Relaxed crystal structures

Cs2TlNiF6 (R-3m), relaxed in r2SCAN+U:
{"group": "R-3m", "cell": {"a": 6.287, "c": 31.333}, "sites": [["Cs", "6c", 0, 0, 0.1221], ["Cs", "6c", 0, 0, 0.3709], ["Tl", "3a", 0, 0, 0], ["Tl", "3b", 0, 0, 0.5], ["Ni", "6c", 0, 0, 0.2448], ["F", "18h", 0.1472, 0.8528, 0.7204], ["F", "18h", 0.1636, 0.8364, 0.2052]]}

CsTlNiF6 (F-43m), relaxed in r2SCAN+U:
{"group": "F-43m", "cell": {"a": 8.453}, "sites": [["Ni", "4a", 0, 0, 0], ["Tl", "4b", 0.5, 0.5, 0.5], ["Cs", "4c", 0.25, 0.25, 0.25], ["F", "24f", 0.241, 0, 0]]}

CsAgNiF6 (F222), relaxed in r2SCAN+U:
{"group": "F222", "cell": {"a": 8.006, "b": 8.128, "c": 9.311}, "sites": [["Cs", "4a", 0, 0, 0], ["Ag", "4d", 0.25, 0.25, 0.75], ["Ni", "4c", 0.25, 0.25, 0.25], ["F", "8h", 0.25, 0.25, 0.0571], ["F", "8i", 0.25, 0.0024, 0.25], ["F", "8j", 0.0146, 0.25, 0.25]]}

CsNiAuF6 (I-4m2), relaxed in r2SCAN+U:
{"group": "I-4m2", "cell": {"a": 5.741, "c": 9.908}, "sites": [["Ni", "2a", 0, 0, 0], ["Au", "2b", 0, 0, 0.5], ["Cs", "2c", 0, 0.5, 0.25], ["F", "4e", 0, 0, 0.1877], ["F", "8g", 0.2598, 0.2598, 0]]}

Cs2NiPdF6 (I4/mmm), relaxed in r2SCAN+U:
{"group": "I4/mmm", "cell": {"a": 5.779, "c": 10.225}, "sites": [["Ni", "2a", 0, 0, 0], ["Pd", "2b", 0, 0, 0.5], ["Cs", "4d", 0, 0.5, 0.25], ["F", "4e", 0, 0, 0.1868], ["F", "8h", 0.2562, 0.2562, 0]]}

NiPtF6 (R-3), relaxed in r2SCAN+U:
{"group": "R-3", "cell": {"a": 4.923, "c": 13.672}, "sites": [["Ni", "3a", 0, 0, 0], ["Pt", "3b", 0, 0, 0.5], ["F", "18f", -0.0062, 0.3436, 0.7508]]}
